Relaxed structures: I41/a NbO2(100) on P42/mnm MgF2(100)

1 cell of NbO2(100) on 6 of MgF2(100), with [001] along [001]; the film is strained by +1.1% and +0.5% in the plane and −0.6% along its normal. The learned potential PET-MAD placed the film on the substrate, for up to three pairs of terminations. DFT then relaxed up to 6 Å on each side of the interface, with the rest of the substrate held and the rest of the film rigid, and the same atoms of each slab alone.

The interface (96 F, 48 Mg, 64 Nb and 128 O atoms), relaxed in r2SCAN+rVV10:
336
Lattice="6.0533 0 0 0 13.759 0 0 0 60.48" pbc="T T F"
F 3.026 1.638 7.467
F 6.052 1.638 7.467
F 3.026 6.224 7.467
F 6.052 6.224 7.467
F 3.026 10.811 7.467
F 6.052 10.811 7.467
Mg 1.513 2.237 8.449
Mg 4.539 2.237 8.449
Mg 1.513 6.823 8.449
Mg 4.539 6.823 8.449
Mg 1.513 11.409 8.449
Mg 4.539 11.409 8.449
F 0 3.308 9.296
F 3.026 3.308 9.296
F 0 7.894 9.296
F 3.026 7.894 9.296
F 0 12.48 9.296
F 3.026 12.48 9.296
F 1.513 0.953 9.909
F 4.539 0.953 9.909
F 1.513 5.539 9.909
F 4.539 5.539 9.909
F 1.513 10.125 9.909
F 4.539 10.125 9.909
Mg 3.026 0.003 10.787
Mg 6.052 0.003 10.787
Mg 3.026 4.589 10.787
Mg 6.052 4.589 10.787
Mg 3.026 9.176 10.787
Mg 6.052 9.176 10.787
F 1.513 3.659 11.675
F 4.54 3.659 11.675
F 1.513 8.246 11.675
F 4.54 8.246 11.675
F 1.513 12.832 11.675
F 4.54 12.832 11.675
F 0 1.375 12.196
F 3.027 1.375 12.196
F 0 5.961 12.196
F 3.027 5.961 12.196
F 0 10.547 12.196
F 3.027 10.547 12.196
Mg 1.513 2.293 13.097
Mg 4.54 2.293 13.097
Mg 1.513 6.88 13.097
Mg 4.54 6.88 13.097
Mg 1.513 11.466 13.097
Mg 4.54 11.466 13.097
F 0 3.198 14.002
F 3.027 3.198 14.002
F 0 7.784 14.002
F 3.027 7.784 14.002
F 0 12.371 14.002
F 3.027 12.371 14.002
F 1.513 0.905 14.485
F 4.54 0.905 14.485
F 1.513 5.491 14.485
F 4.54 5.491 14.485
F 1.513 10.078 14.485
F 4.54 10.078 14.485
Mg 0 0 15.39
Mg 3.027 0 15.39
Mg 0 4.586 15.39
Mg 3.027 4.586 15.39
Mg 0 9.173 15.39
Mg 3.027 9.173 15.39
F 1.513 3.681 16.295
F 4.54 3.681 16.295
F 1.513 8.268 16.295
F 4.54 8.268 16.295
F 1.513 12.854 16.295
F 4.54 12.854 16.295
F 0 1.388 16.778
F 3.027 1.388 16.778
F 0 5.975 16.778
F 3.027 5.975 16.778
F 0 10.561 16.778
F 3.027 10.561 16.778
Mg 1.513 2.293 17.683
Mg 4.54 2.293 17.683
Mg 1.513 6.88 17.683
Mg 4.54 6.88 17.683
Mg 1.513 11.466 17.683
Mg 4.54 11.466 17.683
F 0 3.198 18.588
F 3.027 3.198 18.588
F 0 7.784 18.588
F 3.027 7.784 18.588
F 0 12.371 18.588
F 3.027 12.371 18.588
F 1.513 0.905 19.072
F 4.54 0.905 19.072
F 1.513 5.491 19.072
F 4.54 5.491 19.072
F 1.513 10.078 19.072
F 4.54 10.078 19.072
Mg 0 0 19.976
Mg 3.027 0 19.976
Mg 0 4.586 19.976
Mg 3.027 4.586 19.976
Mg 0 9.173 19.976
Mg 3.027 9.173 19.976
F 1.529 3.665 20.832
F 4.556 3.654 20.822
F 1.501 8.236 20.899
F 4.523 8.236 20.906
F 4.521 12.843 20.874
F 1.513 12.851 20.887
F 0.072 1.366 21.348
F 3.095 1.356 21.345
F 3.015 5.955 21.429
F 5.978 10.518 21.419
F 2.94 10.569 21.443
F 6.039 5.941 21.458
Mg 1.639 2.285 22.206
Mg 4.593 2.262 22.199
Mg 1.492 6.871 22.333
Mg 4.5 6.863 22.348
Mg 4.461 11.521 22.331
Mg 1.398 11.555 22.36
F 0.094 3.174 23.04
F 3.147 3.29 23.033
F 2.963 7.853 23.245
F 5.933 12.339 23.218
F 5.986 7.834 23.266
F 2.95 12.428 23.309
F 1.667 1.027 23.751
F 4.663 1.003 23.755
F 1.283 10.162 23.797
F 4.241 10.173 23.829
F 1.657 5.634 23.859
F 4.619 5.589 23.86
Mg 2.681 9.175 24.639
Mg 5.735 9.258 24.578
Mg 0.127 1.935 24.653
Mg 3.224 4.349 24.725
Mg 0.151 4.792 24.755
Mg 3.154 13.735 24.756
F 1.529 3.401 25.062
F 4.918 3.373 25.133
F 4.152 8.531 25.699
F 1.048 8.624 25.75
F 3.469 1.421 25.985
F 0.678 1.171 26.217
O 3.593 12.39 26.424
O 3.581 5.179 26.579
O 0.501 5.339 26.601
O 0.653 12.193 26.602
O 5.275 10.159 27.56
Nb 5.093 12.312 27.624
Nb 2.056 5.422 27.705
O 2.305 10.044 27.705
O 2.097 3.295 27.828
O 2.251 7.377 27.787
O 5.196 3.164 27.937
O 5.27 7.161 27.933
Nb 3.943 8.688 27.909
O 5.137 0.433 28.027
Nb 3.435 1.799 27.968
Nb 2.022 11.996 28.027
Nb 0.586 8.701 28.06
O 2.19 0.24 28.159
Nb 0.776 1.783 28.165
Nb 5.127 5.096 28.173
O 3.453 5.28 29.228
O 0.506 12.011 29.23
O 3.758 11.977 29.17
O 0.775 5.199 29.268
O 3.68 8.757 29.786
O 3.736 1.864 29.858
O 0.663 8.771 29.899
O 0.655 1.824 30.035
Nb 3.88 5.265 31.189
O 2.116 6.646 31.24
Nb 3.486 12.102 31.178
O 5.197 13.481 31.226
O 5.212 3.669 31.345
O 2.165 3.857 31.311
O 5.274 6.849 31.276
Nb 2.331 8.54 31.317
O 2.086 10.564 31.318
O 5.212 10.74 31.322
O 2.136 13.68 31.277
Nb 5.044 1.654 31.351
Nb 2.318 1.96 31.379
Nb 0.456 5.244 31.351
Nb 5.03 8.818 31.366
Nb 0.808 12.123 31.384
O 0.627 1.795 32.648
O 0.678 8.676 32.647
O 3.763 1.784 32.837
O 3.597 8.661 32.837
O 3.599 5.292 33.17
O 3.762 12.171 33.171
O 0.677 5.282 33.358
O 0.627 12.16 33.36
Nb 0.818 1.87 34.565
Nb 0.485 8.75 34.565
O 2.11 0.308 34.698
O 5.204 0.494 34.715
O 5.194 3.252 34.707
O 2.117 3.395 34.707
Nb 5.013 5.165 34.698
Nb 2.317 5.471 34.707
O 5.257 7.187 34.7
O 2.15 7.37 34.713
O 2.164 10.131 34.707
O 5.23 10.271 34.707
Nb 2.346 12.045 34.697
Nb 5.044 12.352 34.706
Nb 3.484 1.866 34.836
Nb 3.873 8.739 34.836
O 0.665 5.292 36.067
O 0.64 12.169 36.066
O 3.616 5.273 36.225
O 3.744 12.154 36.223
O 0.589 1.798 36.585
O 0.717 8.683 36.585
O 3.693 1.79 36.743
O 3.666 8.665 36.742
Nb 0.46 5.218 37.974
Nb 0.848 12.091 37.974
Nb 5.339 1.6 38.102
Nb 1.981 1.908 38.112
O 5.161 3.684 38.102
O 2.167 3.822 38.101
O 2.179 6.579 38.096
O 5.121 6.768 38.113
Nb 2.019 8.479 38.103
Nb 5.378 8.785 38.112
O 2.209 10.562 38.101
O 5.191 10.701 38.102
O 5.18 13.461 38.094
O 2.229 13.646 38.111
Nb 3.848 5.2 38.243
Nb 3.513 12.083 38.244
O 3.705 1.796 39.449
O 3.654 8.674 39.45
O 0.57 1.781 39.639
O 0.736 8.663 39.639
O 0.735 5.292 39.973
O 0.572 12.171 39.972
O 3.654 5.28 40.161
O 3.704 12.162 40.16
Nb 3.512 1.871 41.367
Nb 3.845 8.749 41.367
O 2.231 0.308 41.502
O 5.177 0.491 41.515
O 5.191 3.252 41.509
O 2.203 3.391 41.509
Nb 5.373 5.165 41.499
Nb 2.017 5.473 41.508
O 5.137 7.188 41.5
O 2.178 7.374 41.517
O 2.168 10.131 41.509
O 5.144 10.274 41.509
Nb 1.986 12.045 41.5
Nb 5.344 12.351 41.509
Nb 0.846 1.859 41.638
Nb 0.457 8.745 41.638
O 3.666 5.29 42.868
O 3.692 12.171 42.869
O 0.717 5.275 43.025
O 0.589 12.152 43.027
O 3.744 1.803 43.387
O 3.616 8.678 43.387
O 0.639 1.785 43.544
O 0.666 8.669 43.545
Nb 3.874 5.212 44.776
Nb 3.486 12.098 44.776
Nb 5.046 1.599 44.905
Nb 2.351 1.906 44.914
O 5.235 3.683 44.903
O 2.164 3.821 44.904
O 2.154 6.581 44.896
O 5.255 6.766 44.912
Nb 2.312 8.479 44.904
Nb 5.008 8.788 44.914
O 2.135 10.563 44.904
O 5.193 10.701 44.902
O 5.206 13.459 44.898
O 2.094 13.647 44.915
Nb 0.486 5.203 45.045
Nb 0.821 12.079 45.045
O 0.627 1.795 46.252
O 0.678 8.676 46.251
O 3.763 1.784 46.441
O 3.597 8.661 46.441
O 3.599 5.292 46.774
O 3.762 12.171 46.775
O 0.677 5.282 46.962
O 0.627 12.16 46.963
Nb 0.786 1.903 48.197
Nb 2.278 5.526 48.179
Nb 0.515 8.783 48.196
Nb 5.085 12.407 48.176
O 2.125 3.421 48.341
O 5.223 10.3 48.338
O 2.072 0.331 48.359
O 5.214 0.568 48.362
Nb 3.455 1.891 48.394
O 5.169 3.267 48.382
Nb 4.989 5.217 48.372
O 5.283 7.21 48.36
O 2.14 7.444 48.36
Nb 3.9 8.768 48.394
O 2.183 10.147 48.381
Nb 2.368 12.098 48.371
O 0.715 5.295 49.569
O 0.59 12.176 49.572
O 3.411 5.364 49.768
O 3.95 12.242 49.763
O 0.653 1.831 50.424
O 3.678 1.789 50.415
O 0.649 8.71 50.424
O 3.677 8.668 50.415
Nb 0.494 5.242 51.379
Nb 0.812 12.122 51.383
Nb 3.894 5.24 51.56
Nb 3.465 12.118 51.552
Nb 5.207 1.627 51.836
O 2.142 3.932 51.843
Nb 2.145 8.508 51.838
O 5.212 10.81 51.841
Nb 2.14 1.976 51.877
O 2.117 6.56 51.865
Nb 5.213 8.856 51.875
O 5.235 13.439 51.865
O 5.248 3.798 51.954
O 5.242 6.677 51.975
O 2.111 10.677 51.957
O 2.113 13.558 51.972
O 0.65 1.804 53.028
O 3.683 1.809 52.987
O 0.653 8.684 53.029
O 3.672 8.688 52.989

The strained slab of I41/a NbO2(100) alone (64 Nb and 128 O atoms), relaxed in r2SCAN+rVV10:
192
Lattice="6.0533 0 0 0 13.759 0 0 0 40.32" pbc="T T F"
O 0.632 5.249 6.926
O 0.597 12.129 6.926
O 3.621 5.255 6.956
O 3.662 12.134 6.956
O 2.127 3.104 8.046
O 5.183 3.269 8.029
Nb 5.167 5.391 8.033
O 5.156 9.984 8.047
O 2.1 10.15 8.032
Nb 2.116 12.27 8.033
O 5.18 0.342 8.064
O 2.121 0.508 8.052
Nb 2.104 5.096 8.138
O 2.102 7.22 8.066
O 5.162 7.387 8.053
Nb 5.179 11.975 8.139
Nb 3.812 1.805 8.303
Nb 3.47 8.684 8.303
Nb 0.486 1.809 8.485
Nb 0.744 8.689 8.485
O 0.61 5.242 9.532
O 3.664 5.235 9.547
O 0.619 12.123 9.534
O 3.619 12.117 9.547
O 3.592 1.838 10.162
O 3.692 8.718 10.162
O 0.639 1.827 10.312
O 0.591 8.707 10.312
O 5.237 3.71 11.6
O 2.13 3.884 11.619
Nb 3.852 5.252 11.557
O 2.127 6.624 11.554
O 5.23 6.801 11.604
O 2.048 10.589 11.6
O 5.153 10.764 11.619
Nb 3.432 12.132 11.558
O 5.158 13.504 11.556
O 2.053 13.681 11.607
Nb 4.993 1.683 11.68
Nb 2.287 1.94 11.735
Nb 0.493 5.257 11.74
Nb 2.291 8.563 11.68
Nb 4.997 8.82 11.734
Nb 0.737 12.137 11.738
O 0.589 1.808 13.002
O 0.641 8.689 13.002
O 3.725 1.796 13.192
O 3.559 8.674 13.191
O 3.561 5.305 13.525
O 3.724 12.184 13.525
O 0.64 5.295 13.713
O 0.589 12.173 13.714
Nb 0.781 1.883 14.92
Nb 0.447 8.763 14.919
O 2.072 0.321 15.053
O 5.166 0.507 15.069
O 5.157 3.265 15.061
O 2.08 3.408 15.062
Nb 4.975 5.178 15.052
Nb 2.28 5.484 15.062
O 5.22 7.2 15.055
O 2.113 7.383 15.068
O 2.127 10.144 15.062
O 5.192 10.284 15.061
Nb 2.308 12.058 15.052
Nb 5.006 12.365 15.061
Nb 3.446 1.879 15.19
Nb 3.835 8.752 15.19
O 0.628 5.305 16.421
O 0.602 12.182 16.421
O 3.578 5.286 16.579
O 3.707 12.167 16.578
O 0.551 1.811 16.939
O 0.68 8.696 16.94
O 3.655 1.802 17.098
O 3.628 8.678 17.097
Nb 0.422 5.231 18.329
Nb 0.81 12.104 18.328
O 5.143 13.474 18.449
Nb 5.301 1.613 18.457
Nb 1.944 1.921 18.466
O 5.124 3.697 18.456
O 2.129 3.835 18.455
O 2.142 6.592 18.45
O 5.083 6.781 18.468
Nb 1.982 8.492 18.458
Nb 5.34 8.798 18.467
O 2.171 10.575 18.456
O 5.153 10.714 18.457
O 2.191 13.659 18.465
Nb 3.81 5.213 18.598
Nb 3.475 12.096 18.598
O 3.667 1.809 19.804
O 3.616 8.687 19.804
O 0.532 1.794 19.993
O 0.698 8.676 19.993
O 0.698 5.304 20.327
O 0.534 12.184 20.327
O 3.616 5.293 20.516
O 3.666 12.175 20.515
Nb 3.474 1.884 21.721
Nb 3.808 8.762 21.722
O 2.193 0.321 21.857
O 5.139 0.504 21.87
O 5.153 3.265 21.864
O 2.165 3.404 21.863
Nb 5.335 5.178 21.854
Nb 1.98 5.486 21.863
O 5.099 7.201 21.855
O 2.14 7.387 21.871
O 2.13 10.144 21.863
O 5.106 10.287 21.863
Nb 1.948 12.058 21.854
Nb 5.306 12.364 21.864
Nb 0.808 1.872 21.992
Nb 0.42 8.758 21.992
O 3.629 5.303 23.222
O 3.654 12.184 23.223
O 0.68 5.288 23.38
O 0.552 12.165 23.381
O 3.706 1.816 23.741
O 3.578 8.691 23.741
O 0.602 1.798 23.899
O 0.628 8.682 23.9
Nb 3.837 5.225 25.13
Nb 3.449 12.111 25.131
Nb 5.008 1.613 25.26
Nb 2.314 1.919 25.269
O 5.198 3.696 25.257
O 2.127 3.834 25.259
O 2.116 6.594 25.251
O 5.218 6.779 25.267
Nb 2.274 8.492 25.259
Nb 4.971 8.801 25.268
O 2.097 10.576 25.258
O 5.156 10.714 25.257
O 5.168 13.472 25.252
O 2.057 13.66 25.269
Nb 0.449 5.216 25.4
Nb 0.783 12.092 25.4
O 0.589 1.808 26.606
O 0.641 8.689 26.605
O 3.725 1.796 26.795
O 3.559 8.674 26.795
O 3.561 5.305 27.128
O 3.724 12.184 27.129
O 0.64 5.295 27.316
O 0.589 12.173 27.318
Nb 2.241 5.539 28.534
Nb 5.048 12.42 28.531
Nb 0.748 1.917 28.552
Nb 0.478 8.796 28.55
O 2.034 0.344 28.714
O 5.176 0.581 28.717
Nb 3.417 1.904 28.748
O 5.131 3.28 28.737
O 2.087 3.434 28.695
Nb 4.951 5.23 28.726
O 5.245 7.223 28.715
O 2.102 7.457 28.715
Nb 3.863 8.78 28.748
O 2.145 10.16 28.735
O 5.186 10.313 28.693
Nb 2.33 12.111 28.726
O 0.677 5.308 29.923
O 0.552 12.189 29.927
O 3.374 5.377 30.122
O 3.913 12.255 30.117
O 0.616 1.844 30.778
O 3.641 1.802 30.769
O 0.612 8.723 30.779
O 3.639 8.681 30.769
Nb 0.457 5.255 31.733
Nb 0.774 12.135 31.737
Nb 3.856 5.253 31.915
Nb 3.428 12.131 31.906
Nb 5.169 1.64 32.19
Nb 2.103 1.989 32.232
O 2.104 3.945 32.197
O 2.079 6.573 32.219
Nb 2.108 8.521 32.193
Nb 5.175 8.869 32.23
O 5.175 10.823 32.195
O 5.198 13.452 32.219
O 5.211 3.811 32.308
O 5.205 6.69 32.33
O 2.074 10.69 32.311
O 2.075 13.571 32.326
O 3.646 1.822 33.342
O 3.634 8.701 33.343
O 0.612 1.817 33.383
O 0.615 8.697 33.383

The strained slab of I41/a NbO2(100) alone (64 Nb and 128 O atoms), relaxed in r2SCAN+rVV10:
192
Lattice="6.0533 0 0 0 13.759 0 0 0 40.32" pbc="T T F"
O 2.383 2.929 6.922
O 5.37 2.926 6.942
O 2.392 9.809 6.922
O 5.458 9.806 6.942
O 3.934 0.961 8.05
Nb 0.848 2.789 8.026
O 0.849 4.902 8.034
O 3.913 5.072 8.05
O 3.913 7.67 8.05
O 0.848 7.84 8.047
Nb 3.924 9.669 8.027
O 3.932 11.781 8.036
O 0.868 11.952 8.05
O 0.868 0.791 8.05
Nb 3.853 3.082 8.131
Nb 0.919 9.962 8.13
Nb 2.22 6.374 8.287
Nb 2.56 13.254 8.288
Nb 5.556 6.372 8.473
Nb 5.277 13.252 8.474
O 2.358 2.936 9.534
O 5.414 2.94 9.527
O 2.419 9.814 9.533
O 5.417 9.817 9.528
O 2.39 6.35 10.148
O 2.389 13.23 10.149
O 5.437 6.362 10.303
O 5.395 13.242 10.303
Nb 5.607 2.904 11.541
Nb 5.225 9.784 11.541
O 0.851 1.37 11.581
O 3.916 1.544 11.601
O 3.92 4.274 11.567
O 0.838 4.465 11.594
O 3.926 8.249 11.58
O 0.863 8.424 11.6
O 0.858 11.153 11.567
O 3.94 11.344 11.594
Nb 2.257 2.915 11.736
Nb 3.748 6.213 11.684
Nb 1.059 6.471 11.719
Nb 2.521 9.795 11.738
Nb 1.031 13.092 11.685
Nb 3.72 13.351 11.719
O 5.403 6.34 13.019
O 5.428 13.217 13.02
O 2.454 6.355 13.176
O 2.326 13.236 13.178
O 5.352 2.952 13.538
O 5.48 9.827 13.538
O 2.402 2.961 13.696
O 2.376 9.844 13.695
Nb 5.611 6.418 14.927
Nb 5.223 13.291 14.927
O 3.89 5.049 15.047
O 0.889 11.93 15.049
O 0.877 0.929 15.053
O 3.871 1.067 15.055
Nb 0.691 2.842 15.065
Nb 4.048 3.15 15.055
O 0.938 4.864 15.063
O 3.901 7.809 15.055
O 0.918 7.947 15.054
Nb 4.088 9.724 15.065
Nb 0.729 10.03 15.056
O 3.831 11.742 15.066
Nb 2.223 6.426 15.196
Nb 2.558 13.309 15.196
O 2.415 2.954 16.402
O 2.363 9.835 16.402
O 5.333 2.969 16.591
O 5.499 9.846 16.592
O 5.335 6.338 16.925
O 5.498 13.218 16.925
O 2.414 6.348 17.113
O 2.363 13.229 17.114
Nb 2.221 2.88 18.32
Nb 2.555 9.76 18.32
O 0.913 1.359 18.462
O 3.901 1.498 18.462
O 3.887 4.259 18.468
O 0.941 4.443 18.455
Nb 4.053 6.158 18.462
Nb 0.696 6.465 18.453
O 3.854 8.235 18.462
O 0.877 8.378 18.461
O 0.887 11.135 18.47
O 3.846 11.321 18.453
Nb 0.727 13.037 18.461
Nb 4.082 13.344 18.452
Nb 5.609 2.891 18.591
Nb 5.22 9.764 18.59
O 2.402 6.338 19.822
O 2.376 13.219 19.821
O 5.352 6.357 19.98
O 5.48 13.234 19.978
O 2.454 2.947 20.34
O 2.325 9.831 20.34
O 5.402 2.965 20.497
O 5.429 9.84 20.498
Nb 2.196 6.412 21.729
Nb 2.584 13.297 21.729
O 0.863 11.928 21.849
O 0.874 0.929 21.857
O 3.945 1.067 21.856
Nb 1.061 2.845 21.867
Nb 3.756 3.151 21.858
O 0.804 4.862 21.868
O 3.916 5.05 21.85
O 3.903 7.808 21.855
O 0.844 7.946 21.857
Nb 3.718 9.722 21.867
Nb 1.022 10.03 21.857
O 3.965 11.743 21.865
Nb 5.584 6.43 21.998
Nb 5.249 13.306 21.998
O 5.39 2.955 23.204
O 5.441 9.833 23.204
O 2.472 2.967 23.394
O 2.306 9.848 23.393
O 2.472 6.338 23.727
O 2.308 13.218 23.727
O 5.39 6.349 23.916
O 5.44 13.227 23.915
Nb 5.582 2.88 25.122
Nb 5.248 9.759 25.121
O 0.827 1.355 25.264
O 3.904 1.498 25.263
O 3.914 4.256 25.272
O 0.82 4.442 25.255
Nb 3.754 6.157 25.263
Nb 1.056 6.465 25.254
O 3.939 8.238 25.263
O 0.874 8.378 25.264
O 0.86 11.139 25.27
O 3.967 11.322 25.257
Nb 1.027 13.038 25.264
Nb 3.722 13.344 25.255
Nb 2.194 2.884 25.392
Nb 2.582 9.771 25.392
O 5.403 6.34 26.623
O 5.428 13.217 26.623
O 2.454 6.355 26.78
O 2.326 13.236 26.782
O 5.352 2.952 27.141
O 5.48 9.827 27.142
O 2.402 2.961 27.3
O 2.376 9.844 27.299
Nb 4.01 3.21 28.519
Nb 0.771 10.09 28.515
Nb 5.554 6.447 28.553
Nb 5.275 13.32 28.551
O 0.851 0.934 28.742
O 3.925 1.098 28.673
Nb 0.667 2.897 28.731
O 0.91 4.891 28.748
O 3.869 5.123 28.712
O 3.918 7.815 28.743
O 0.855 7.978 28.674
Nb 4.107 9.78 28.73
O 3.851 11.768 28.749
O 0.908 12.005 28.711
Nb 2.175 6.473 28.754
Nb 2.601 13.356 28.757
O 2.455 2.957 29.905
O 2.321 9.831 29.908
O 5.133 3.024 30.112
O 5.7 9.915 30.108
O 2.393 6.391 30.772
O 5.418 6.374 30.78
O 2.38 13.273 30.773
O 5.411 13.251 30.783
Nb 2.23 2.926 31.721
Nb 2.549 9.805 31.724
Nb 5.628 2.923 31.898
Nb 5.205 9.805 31.89
O 3.866 1.611 32.191
O 3.851 4.242 32.207
Nb 3.908 6.192 32.195
Nb 0.857 6.537 32.228
O 0.903 8.491 32.191
O 0.924 11.121 32.207
Nb 0.864 13.07 32.198
Nb 3.915 13.416 32.228
O 0.93 1.486 32.309
O 0.926 4.364 32.305
O 3.844 8.365 32.307
O 3.852 11.245 32.303
O 2.389 6.366 33.352
O 5.406 6.361 33.378
O 2.386 13.244 33.352
O 5.421 13.242 33.379
